Relaxed structures: C2/m NbSb2(001) on Fm-3m TaN(100)

6 cells of NbSb2(001) on 12 of TaN(100), with [010] along [01-5]; the film is strained by +4.2% and −1.5% in the plane and −0.9% along its normal. The learned potential PET-MAD placed the film on the substrate, for up to three pairs of terminations. DFT then relaxed up to 6 Å on each side of the interface, with the rest of the substrate held and the rest of the film rigid, and the same atoms of each slab alone.

The interface (72 N, 24 Nb, 48 Sb and 72 Ta atoms), relaxed in r2SCAN+rVV10:
216
Lattice="6.2063 9.3095 0 -6.2063 9.3095 0 0 0 40.32" pbc="T T F"
N -0.277 3.003 7.115
N -3.381 6.106 7.115
N -0.277 6.106 7.115
N 2.826 6.106 7.115
N -3.381 9.209 7.115
N -0.277 9.209 7.115
N 2.826 9.209 7.115
N 5.929 9.209 7.115
N -3.381 12.312 7.115
N -0.277 12.312 7.115
N 2.826 12.312 7.115
N -0.277 15.415 7.115
Ta -1.831 4.551 7.476
Ta 1.272 4.551 7.476
Ta -4.934 7.654 7.476
Ta -1.831 7.654 7.476
Ta 1.272 7.654 7.476
Ta 4.376 7.654 7.476
Ta -4.934 10.757 7.476
Ta -1.831 10.757 7.476
Ta 1.272 10.757 7.476
Ta 4.376 10.757 7.476
Ta -1.831 13.86 7.476
Ta 1.272 13.86 7.476
Ta -0.238 3.025 9.401
Ta -3.341 6.128 9.401
Ta -0.238 6.128 9.401
Ta 2.865 6.128 9.401
Ta -3.341 9.231 9.401
Ta -0.238 9.231 9.401
Ta 2.865 9.231 9.401
Ta 5.969 9.231 9.401
Ta -3.341 12.334 9.401
Ta -0.238 12.334 9.401
Ta 2.865 12.334 9.401
Ta -0.238 15.437 9.401
N -1.789 4.579 9.652
N 1.314 4.58 9.652
N -4.892 7.683 9.652
N -1.789 7.683 9.652
N 1.314 7.683 9.652
N 4.418 7.683 9.652
N -4.892 10.786 9.652
N -1.789 10.786 9.652
N 1.314 10.786 9.652
N 4.418 10.786 9.652
N -1.789 13.889 9.652
N 1.314 13.889 9.652
N -0.301 3.011 11.656
N -3.404 6.114 11.656
N -0.301 6.114 11.656
N 2.802 6.114 11.656
N -3.404 9.217 11.656
N -0.301 9.217 11.656
N 2.802 9.217 11.656
N 5.905 9.217 11.656
N -3.404 12.32 11.656
N -0.301 12.32 11.656
N 2.802 12.32 11.656
N -0.301 15.423 11.656
Ta -1.844 4.565 11.867
Ta 1.259 4.565 11.867
Ta -4.947 7.668 11.867
Ta -1.844 7.668 11.867
Ta 1.259 7.668 11.867
Ta 4.362 7.668 11.867
Ta -4.947 10.771 11.867
Ta -1.844 10.771 11.867
Ta 1.259 10.771 11.867
Ta 4.362 10.771 11.867
Ta -1.844 13.874 11.867
Ta 1.259 13.874 11.867
Ta -3.14 6.386 13.834
Ta -0.04 6.369 13.846
Ta 3.054 6.41 13.847
Ta 3.126 9.447 13.843
Ta -0.085 9.481 13.841
Ta -3.152 12.562 13.835
Ta -0.039 12.584 13.837
Ta 3.078 12.555 13.837
Ta -0.017 15.681 13.832
Ta -0.026 0.186 13.852
Ta -0.029 3.251 13.858
Ta -3.143 9.47 13.857
N 1.518 10.988 14.013
N -1.595 4.812 14.105
N 1.511 4.818 14.138
N -1.597 7.91 14.149
N 1.494 7.953 14.106
N -1.604 14.134 14.069
N 1.526 14.115 14.137
N -4.705 7.923 14.182
N 4.647 7.902 14.183
N -4.692 11 14.21
N -1.605 11.031 14.184
N 4.616 11.012 14.214
N -0.106 3.21 16.105
N -0.112 6.229 16.113
N 3.016 6.34 16.132
N -3.144 6.402 16.099
N 3.059 9.36 16.114
N -0.109 9.485 16.111
N -3.231 12.516 16.096
N 2.931 12.499 16.108
N -0.031 12.551 16.102
N -0.147 15.578 16.104
N -0.062 0.157 16.172
N -3.171 9.384 16.177
Ta 1.517 10.903 16.17
Ta -1.719 14.006 16.232
Ta -1.754 4.687 16.281
Ta 1.492 4.75 16.319
Ta 1.41 7.819 16.29
Ta 1.46 14.181 16.319
Ta -4.766 7.82 16.409
Ta -1.554 7.861 16.369
Ta 4.646 7.891 16.396
Ta -4.736 10.999 16.446
Ta -1.684 11.012 16.371
Ta 4.545 10.976 16.445
N 1.369 11.012 18.22
Ta 0.015 3.584 18.342
Ta -3.226 6.003 18.317
Ta 3.253 6.53 18.334
Ta -0.244 12.429 18.322
N -1.609 14.102 18.328
N -1.519 4.879 18.444
Ta -0.01 6.539 18.399
N 1.666 8.018 18.435
Ta -0.015 9.253 18.369
Ta -3.238 9.574 18.425
Ta 3.035 9.697 18.409
Ta -3.135 12.417 18.423
Ta 3.089 12.492 18.443
Ta -0.08 15.764 18.359
Ta 0.061 0.149 18.454
N 1.69 4.948 18.454
N -1.843 7.813 18.501
N 1.332 13.971 18.502
N -4.562 7.807 18.654
N 4.646 8.094 18.707
N -1.563 10.857 18.659
N 4.811 11.155 18.74
N -4.841 11.128 18.773
Nb -3.016 7.664 20.503
Nb 1.82 5.27 20.557
Nb 1.156 13.44 20.618
Nb -0.056 2.316 20.664
Nb 4.22 8.633 20.766
Nb -1.148 10.319 20.756
Sb 1.769 10.567 21.098
Sb -0.26 7.444 21.196
Sb -1.338 15.131 21.178
Sb -2.296 4.223 21.264
Sb -5.391 8.953 21.385
Sb -3.412 12.065 21.357
Sb 2.518 7.482 22.761
Sb -0.514 12.248 22.819
Sb 1.538 15.355 22.758
Sb 0.443 4.407 22.897
Sb 4.545 10.631 22.867
Sb -2.586 9.123 22.964
Nb -1.877 6.275 23.343
Nb 0.228 9.387 23.354
Nb -5.002 10.927 23.421
Nb 2.256 12.474 23.39
Nb -2.93 14.033 23.377
Nb -0.847 17.116 23.386
Sb -2.17 4.201 25.359
Sb -0.102 7.304 25.359
Sb -5.273 8.855 25.359
Sb 1.967 10.407 25.359
Sb -3.205 11.958 25.359
Sb -1.136 15.062 25.359
Sb 0.001 2.509 25.871
Sb 2.069 5.612 25.871
Sb -3.102 7.164 25.871
Sb 4.138 8.716 25.871
Sb -1.034 10.267 25.871
Sb 1.035 13.37 25.871
Nb -0.296 0.445 27.839
Nb 1.773 3.548 27.839
Nb -3.399 5.1 27.839
Nb 3.842 6.651 27.839
Nb -1.33 8.203 27.839
Nb 0.739 11.306 27.839
Sb -0.575 5.322 28.414
Sb 1.493 8.425 28.414
Sb -3.679 9.977 28.414
Sb 3.562 11.528 28.414
Sb -1.61 13.08 28.414
Sb 0.459 16.183 28.414
Sb 0.217 2.362 30.036
Sb 2.286 5.465 30.036
Sb -2.886 7.017 30.036
Sb 4.355 8.568 30.036
Sb -0.817 10.12 30.036
Sb 1.252 13.223 30.036
Nb -2.124 4.152 30.573
Nb -0.055 7.255 30.573
Nb -5.227 8.807 30.573
Nb 2.014 10.359 30.573
Nb -3.158 11.91 30.573
Nb -1.089 15.013 30.573
Sb -0.279 5.157 32.552
Sb 1.79 8.26 32.552
Sb -3.382 9.812 32.552
Sb 3.858 11.363 32.552
Sb -1.314 12.915 32.552
Sb 0.755 16.018 32.552
Sb 0.018 0.169 33.244
Sb 2.087 3.273 33.244
Sb -3.085 4.824 33.244
Sb 4.156 6.376 33.244
Sb -1.016 7.927 33.244
Sb 1.053 11.03 33.244

The slab of Fm-3m TaN(100) alone (72 N and 72 Ta atoms), relaxed in r2SCAN+rVV10:
144
Lattice="6.2063 9.3095 0 -6.2063 9.3095 0 0 0 25.6" pbc="T T F"
N -0.277 3.003 7.032
N -3.381 6.106 7.032
N -0.277 6.106 7.032
N 2.826 6.106 7.032
N -3.381 9.209 7.032
N -0.277 9.209 7.032
N 2.826 9.209 7.032
N 5.929 9.209 7.032
N -3.381 12.312 7.032
N -0.277 12.312 7.032
N 2.826 12.312 7.032
N -0.277 15.415 7.032
Ta -1.831 4.551 7.393
Ta 1.272 4.551 7.393
Ta -4.934 7.654 7.393
Ta -1.831 7.654 7.393
Ta 1.272 7.654 7.393
Ta 4.376 7.654 7.393
Ta -4.934 10.757 7.393
Ta -1.831 10.757 7.393
Ta 1.272 10.757 7.393
Ta 4.376 10.757 7.393
Ta -1.831 13.86 7.393
Ta 1.272 13.86 7.393
Ta -0.238 3.025 9.318
Ta -3.341 6.128 9.318
Ta -0.238 6.128 9.318
Ta 2.865 6.128 9.318
Ta -3.341 9.231 9.318
Ta -0.238 9.231 9.318
Ta 2.865 9.231 9.318
Ta 5.969 9.231 9.318
Ta -3.341 12.334 9.318
Ta -0.238 12.334 9.318
Ta 2.865 12.334 9.318
Ta -0.238 15.437 9.318
N -1.789 4.579 9.569
N 1.314 4.58 9.569
N -4.892 7.683 9.569
N -1.789 7.683 9.569
N 1.314 7.683 9.569
N 4.418 7.683 9.569
N -4.892 10.786 9.569
N -1.789 10.786 9.569
N 1.314 10.786 9.569
N 4.418 10.786 9.569
N -1.789 13.889 9.569
N 1.314 13.889 9.569
N -0.301 3.011 11.573
N -3.404 6.114 11.573
N -0.301 6.114 11.573
N 2.802 6.114 11.573
N -3.404 9.217 11.573
N -0.301 9.217 11.573
N 2.802 9.217 11.573
N 5.905 9.217 11.573
N -3.404 12.32 11.573
N -0.301 12.32 11.573
N 2.802 12.32 11.573
N -0.301 15.423 11.573
Ta -1.844 4.565 11.784
Ta 1.259 4.565 11.784
Ta -4.947 7.668 11.784
Ta -1.844 7.668 11.784
Ta 1.259 7.668 11.784
Ta 4.362 7.668 11.784
Ta -4.947 10.771 11.784
Ta -1.844 10.771 11.784
Ta 1.259 10.771 11.784
Ta 4.362 10.771 11.784
Ta -1.844 13.874 11.784
Ta 1.259 13.874 11.784
Ta 0.004 0.131 13.747
Ta 0.008 3.237 13.747
Ta -3.099 6.341 13.747
Ta 0.006 6.338 13.747
Ta 3.107 6.34 13.747
Ta -3.095 9.442 13.748
Ta 0.004 9.44 13.747
Ta 3.111 9.442 13.748
Ta -3.1 12.542 13.746
Ta 0.009 12.547 13.747
Ta 3.107 12.542 13.746
Ta 0.006 15.647 13.747
N -1.558 4.779 14.066
N 1.547 4.779 14.07
N -4.661 7.883 14.069
N -1.557 7.88 14.072
N 1.545 7.883 14.069
N 4.649 7.88 14.072
N -4.661 10.983 14.069
N -1.557 10.986 14.069
N 1.546 10.983 14.069
N 4.649 10.985 14.069
N -1.558 14.089 14.066
N 1.547 14.089 14.07
N -0.083 3.171 16.029
N -3.189 6.274 16.03
N -0.083 6.264 16.032
N 3.017 6.274 16.029
N -3.187 9.375 16.037
N -0.084 9.377 16.029
N 3.019 9.375 16.037
N 6.122 9.377 16.029
N -3.183 12.472 16.026
N -0.083 12.481 16.028
N 3.024 12.471 16.026
N -0.083 15.573 16.032
Ta -1.63 4.722 16.259
Ta 1.483 4.72 16.261
Ta -4.736 7.828 16.263
Ta -1.627 7.826 16.265
Ta 1.47 7.828 16.263
Ta 4.579 7.826 16.265
Ta -4.729 10.933 16.263
Ta -1.619 10.932 16.262
Ta 1.477 10.934 16.263
Ta 4.587 10.931 16.262
Ta -1.631 14.032 16.259
Ta 1.484 14.029 16.261
Ta 0.074 0.167 18.189
Ta 0.054 3.268 18.187
Ta -3.027 6.38 18.188
Ta 0.07 6.383 18.189
Ta 3.179 6.378 18.188
Ta -3.022 9.475 18.191
Ta 0.073 9.477 18.189
Ta 3.185 9.476 18.191
Ta -3.06 12.584 18.185
Ta 0.054 12.578 18.186
Ta 3.147 12.586 18.185
Ta 0.071 15.694 18.189
N -1.501 4.81 18.584
N 1.598 4.813 18.591
N -4.592 7.916 18.593
N -1.489 7.915 18.605
N 1.614 7.916 18.591
N 4.717 7.915 18.604
N -4.598 11.014 18.593
N -1.499 11.019 18.59
N 1.608 11.014 18.592
N 4.708 11.02 18.59
N -1.5 14.119 18.582
N 1.598 14.123 18.591

The strained slab of C2/m NbSb2(001) alone (24 Nb and 48 Sb atoms), relaxed in r2SCAN+rVV10:
72
Lattice="6.2063 9.3095 0 -6.2063 9.3095 0 0 0 25.6" pbc="T T F"
Sb -2.385 3.959 6.614
Sb -0.316 7.062 6.614
Sb -5.488 8.614 6.614
Sb 1.752 10.165 6.614
Sb -3.419 11.717 6.614
Sb -1.351 14.82 6.614
Nb 0.001 2.085 6.678
Nb 2.07 5.188 6.678
Nb -3.102 6.74 6.678
Nb 4.139 8.291 6.678
Nb -1.033 9.843 6.678
Nb 1.035 12.946 6.678
Sb 0.318 4.135 8.577
Sb 2.386 7.238 8.577
Sb -2.785 8.789 8.577
Sb 4.455 10.341 8.577
Sb -0.717 11.893 8.577
Sb 1.352 14.996 8.577
Nb -2.001 5.957 9.005
Nb 0.068 9.06 9.005
Nb -5.104 10.612 9.005
Nb 2.137 12.163 9.005
Nb -3.035 13.715 9.005
Nb -0.966 16.818 9.005
Sb -2.289 3.878 11.041
Sb -0.22 6.981 11.041
Sb -5.392 8.532 11.041
Sb 1.849 10.084 11.041
Sb -3.323 11.636 11.041
Sb -1.255 14.739 11.041
Sb -0.118 2.186 11.553
Sb 1.951 5.289 11.553
Sb -3.221 6.841 11.553
Sb 4.019 8.393 11.553
Sb -1.152 9.944 11.553
Sb 0.916 13.047 11.553
Nb 1.654 3.225 13.521
Nb 3.723 6.328 13.521
Nb -1.449 7.88 13.521
Nb 5.792 9.432 13.521
Nb 0.62 10.983 13.521
Nb 2.689 14.086 13.521
Sb -0.694 4.999 14.096
Sb 1.375 8.102 14.096
Sb -3.797 9.654 14.096
Sb 3.443 11.206 14.096
Sb -1.728 12.757 14.096
Sb 0.34 15.86 14.096
Sb 0.099 2.039 15.718
Sb 2.167 5.142 15.718
Sb -3.004 6.694 15.718
Sb 4.236 8.245 15.718
Sb -0.936 9.797 15.718
Sb 1.133 12.9 15.718
Nb -2.242 3.829 16.255
Nb -0.174 6.932 16.255
Nb -5.346 8.484 16.255
Nb 1.895 10.036 16.255
Nb -3.277 11.587 16.255
Nb -1.208 14.69 16.255
Sb -0.398 4.834 18.234
Sb 1.671 7.937 18.234
Sb -3.501 9.489 18.234
Sb 3.74 11.04 18.234
Sb -1.432 12.592 18.234
Sb 0.636 15.695 18.234
Sb -1.135 7.604 18.926
Sb 0.934 10.708 18.926
Sb -4.238 12.259 18.926
Sb 3.003 13.811 18.926
Sb -2.169 15.362 18.926
Sb -0.1 18.465 18.926

The interface (72 N, 24 Nb, 48 Sb and 72 Ta atoms), relaxed in r2SCAN+rVV10:
216
Lattice="6.2063 9.3095 0 -6.2063 9.3095 0 0 0 40.96" pbc="T T F"
N -0.277 3.003 6.654
N -3.381 6.106 6.654
N -0.277 6.106 6.654
N 2.826 6.106 6.654
N -3.381 9.209 6.654
N -0.277 9.209 6.654
N 2.826 9.209 6.654
N 5.929 9.209 6.654
N -3.381 12.312 6.654
N -0.277 12.312 6.654
N 2.826 12.312 6.654
N -0.277 15.415 6.654
Ta -1.831 4.551 7.015
Ta 1.272 4.551 7.015
Ta -4.934 7.654 7.015
Ta -1.831 7.654 7.015
Ta 1.272 7.654 7.015
Ta 4.376 7.654 7.015
Ta -4.934 10.757 7.015
Ta -1.831 10.757 7.015
Ta 1.272 10.757 7.015
Ta 4.376 10.757 7.015
Ta -1.831 13.86 7.015
Ta 1.272 13.86 7.015
Ta -0.238 3.025 8.94
Ta -3.341 6.128 8.94
Ta -0.238 6.128 8.94
Ta 2.865 6.128 8.94
Ta -3.341 9.231 8.94
Ta -0.238 9.231 8.94
Ta 2.865 9.231 8.94
Ta 5.969 9.231 8.94
Ta -3.341 12.334 8.94
Ta -0.238 12.334 8.94
Ta 2.865 12.334 8.94
Ta -0.238 15.437 8.94
N -1.789 4.579 9.192
N 1.314 4.58 9.192
N -4.892 7.683 9.192
N -1.789 7.683 9.192
N 1.314 7.683 9.192
N 4.418 7.683 9.192
N -4.892 10.786 9.192
N -1.789 10.786 9.192
N 1.314 10.786 9.192
N 4.418 10.786 9.192
N -1.789 13.889 9.192
N 1.314 13.889 9.192
N -0.301 3.011 11.195
N -3.404 6.114 11.195
N -0.301 6.114 11.195
N 2.802 6.114 11.195
N -3.404 9.217 11.195
N -0.301 9.217 11.195
N 2.802 9.217 11.195
N 5.905 9.217 11.195
N -3.404 12.32 11.195
N -0.301 12.32 11.195
N 2.802 12.32 11.195
N -0.301 15.423 11.195
Ta -1.844 4.565 11.406
Ta 1.259 4.565 11.406
Ta -4.947 7.668 11.406
Ta -1.844 7.668 11.406
Ta 1.259 7.668 11.406
Ta 4.362 7.668 11.406
Ta -4.947 10.771 11.406
Ta -1.844 10.771 11.406
Ta 1.259 10.771 11.406
Ta 4.362 10.771 11.406
Ta -1.844 13.874 11.406
Ta 1.259 13.874 11.406
Ta -0.045 0.201 13.38
Ta -0.051 3.29 13.391
Ta -3.136 6.385 13.376
Ta -0.029 6.38 13.384
Ta 3.05 6.384 13.401
Ta -3.128 9.466 13.388
Ta -0.044 9.506 13.39
Ta 3.064 9.492 13.374
Ta -3.135 12.603 13.377
Ta -0.036 12.603 13.379
Ta 3.051 12.624 13.379
Ta 0 15.676 13.369
N 1.498 7.94 13.644
N 4.628 7.919 13.615
N 4.6 11.054 13.637
N -1.599 4.835 13.725
N 1.506 4.821 13.674
N -4.695 7.928 13.668
N -1.58 7.913 13.709
N -4.685 11.03 13.662
N -1.591 11.044 13.659
N 1.508 11.052 13.679
N -1.584 14.143 13.679
N 1.516 14.134 13.748
N -0.075 3.15 15.642
N 3.046 9.296 15.585
N 6.044 9.491 15.639
N -3.128 12.596 15.628
N 0 6.291 15.689
N 2.904 6.381 15.665
N -3.189 9.32 15.687
N -0.118 9.543 15.656
N 3.018 12.579 15.701
N -0.006 15.655 15.656
N -3.179 6.35 15.818
Ta 4.585 7.76 15.795
Ta 4.417 10.934 15.826
N -0.115 12.506 15.789
Ta 1.487 4.69 15.915
Ta -1.532 7.864 15.949
Ta -4.838 7.967 15.878
Ta 1.383 7.96 15.884
Ta -1.801 10.949 15.862
Ta 1.548 10.896 15.885
Ta -4.698 10.981 15.853
Ta -1.646 14.232 15.904
Ta -1.554 4.758 15.954
Ta 1.448 14.063 15.967
Ta 0.09 0.174 17.927
Ta -0.176 3.396 17.945
Ta -3.254 6.32 17.908
Ta 3.2 6.251 17.919
N 4.62 7.965 17.869
Ta -3.262 9.482 17.939
Ta 2.988 9.581 17.866
N 4.609 11.066 17.929
Ta -3.259 12.459 17.934
Ta -0.024 12.609 17.902
Ta 2.986 12.662 17.894
Ta -0.138 6.465 18.003
N 1.608 7.865 17.974
Ta -0.211 9.235 18.005
N -1.565 10.971 17.989
Ta -0.076 15.517 17.969
N 1.482 4.899 18.098
N -4.76 7.798 18.055
N 1.388 11.019 18.072
N -4.816 11.113 18.076
N -1.64 13.925 18.085
N -1.71 4.904 18.222
N -1.867 7.87 18.162
N 1.488 14.101 18.35
Sb -0.062 7.917 20.638
Sb -5.237 9.295 20.649
Sb -1.305 15.543 20.64
Sb -0.918 3.755 20.687
Sb 2.935 10.039 20.655
Sb -2.992 12.315 20.682
Nb -0.319 5.796 22.485
Nb -3.47 10.302 22.499
Nb -1.39 13.436 22.542
Nb 0.639 16.501 22.48
Nb 3.704 11.839 22.599
Nb 1.661 8.687 22.669
Sb -2.724 7.442 23.021
Sb 1.419 13.663 22.979
Sb 0.471 2.759 23.082
Sb 2.46 5.889 23.094
Sb 4.564 8.94 23.061
Sb -0.625 10.561 23.063
Sb -1.942 4.537 24.64
Sb -5.061 9.133 24.659
Sb 2.159 10.684 24.732
Sb -2.976 12.252 24.678
Sb -0.915 15.369 24.68
Sb 0.091 7.578 24.77
Nb 0.854 4.774 25.206
Nb 2.918 7.846 25.235
Nb -2.233 9.39 25.21
Nb 4.978 10.971 25.155
Nb -0.155 12.51 25.233
Nb 1.904 15.612 25.212
Sb 0.571 2.685 27.191
Sb 2.64 5.788 27.191
Sb -2.532 7.339 27.191
Sb 4.709 8.891 27.191
Sb -0.463 10.442 27.191
Sb 1.605 13.546 27.191
Sb -0.361 5.648 27.703
Sb 1.708 8.751 27.703
Sb -3.464 10.303 27.703
Sb 3.776 11.854 27.703
Sb -1.395 13.406 27.703
Sb 0.673 16.509 27.703
Nb -0.651 3.581 29.686
Nb 1.418 6.685 29.686
Nb -3.754 8.236 29.686
Nb 3.487 9.788 29.686
Nb -1.685 11.339 29.686
Nb 0.384 14.442 29.686
Sb 0.122 0.726 30.135
Sb 2.19 3.829 30.135
Sb -2.981 5.38 30.135
Sb 4.259 6.932 30.135
Sb -0.913 8.484 30.135
Sb 1.156 11.587 30.135
Sb -0.205 5.532 31.902
Sb 1.864 8.635 31.902
Sb -3.308 10.187 31.902
Sb 3.933 11.739 31.902
Sb -1.239 13.29 31.902
Sb 0.83 16.393 31.902
Nb 0.638 2.645 32.241
Nb 2.707 5.749 32.241
Nb -2.465 7.3 32.241
Nb 4.776 8.852 32.241
Nb -0.396 10.403 32.241
Nb 1.672 13.506 32.241
Sb -0.679 1.269 34.242
Sb 1.39 4.372 34.242
Sb -3.782 5.924 34.242
Sb 3.459 7.475 34.242
Sb -1.713 9.027 34.242
Sb 0.355 12.13 34.242

The strained slab of C2/m NbSb2(001) alone (24 Nb and 48 Sb atoms), relaxed in r2SCAN+rVV10:
72
Lattice="6.2063 9.3095 0 -6.2063 9.3095 0 0 0 26.88" pbc="T T F"
Sb 3.278 9.694 6.639
Sb 0.845 6.377 6.652
Sb -5.63 8.836 6.706
Sb -2.191 11.096 6.667
Sb -1.531 15.157 6.761
Sb -2.679 4.403 6.886
Nb 1.684 8.264 8.541
Nb -3.656 9.717 8.538
Nb -1.447 12.999 8.543
Nb 0.517 16.061 8.527
Nb -0.549 5.088 8.601
Nb 3.659 11.517 8.629
Sb -0.659 10.02 8.932
Sb 0.275 2.315 9.013
Sb 2.407 5.382 9.002
Sb -2.845 6.945 8.986
Sb 4.511 8.517 9.049
Sb 1.319 13.259 9.001
Sb -3.108 11.762 10.618
Sb -0.029 7.101 10.65
Sb -5.172 8.624 10.723
Sb 2.07 10.242 10.686
Sb -1.012 14.909 10.705
Sb -2.041 4.008 10.825
Nb 2.766 7.415 11.127
Nb -2.351 8.933 11.149
Nb 0.76 4.263 11.198
Nb 4.907 10.513 11.2
Nb -0.287 12.045 11.163
Nb 1.825 15.129 11.222
Sb 0.471 2.204 13.167
Sb 2.54 5.307 13.167
Sb -2.632 6.858 13.167
Sb 4.608 8.41 13.167
Sb -0.564 9.962 13.167
Sb 1.505 13.065 13.167
Sb -0.461 5.167 13.678
Sb 1.607 8.27 13.678
Sb -3.564 9.822 13.678
Sb 3.676 11.373 13.678
Sb -1.496 12.925 13.678
Sb 0.573 16.028 13.678
Nb -0.751 3.101 15.662
Nb 1.318 6.204 15.662
Nb -3.854 7.755 15.662
Nb 3.386 9.307 15.662
Nb -1.785 10.858 15.662
Nb 0.283 13.962 15.662
Sb 0.021 0.245 16.111
Sb 2.09 3.348 16.111
Sb -3.082 4.9 16.111
Sb 4.159 6.451 16.111
Sb -1.013 8.003 16.111
Sb 1.056 11.106 16.111
Sb -0.305 5.052 17.878
Sb 1.764 8.155 17.878
Sb -3.408 9.706 17.878
Sb 3.832 11.258 17.878
Sb -1.34 12.809 17.878
Sb 0.729 15.913 17.878
Nb 0.538 2.165 18.217
Nb 2.607 5.268 18.217
Nb -2.565 6.819 18.217
Nb 4.675 8.371 18.217
Nb -0.496 9.922 18.217
Nb 1.572 13.026 18.217
Sb 1.29 3.891 20.218
Sb 3.358 6.994 20.218
Sb -1.813 8.546 20.218
Sb 5.427 10.098 20.218
Sb 0.255 11.649 20.218
Sb 2.324 14.752 20.218
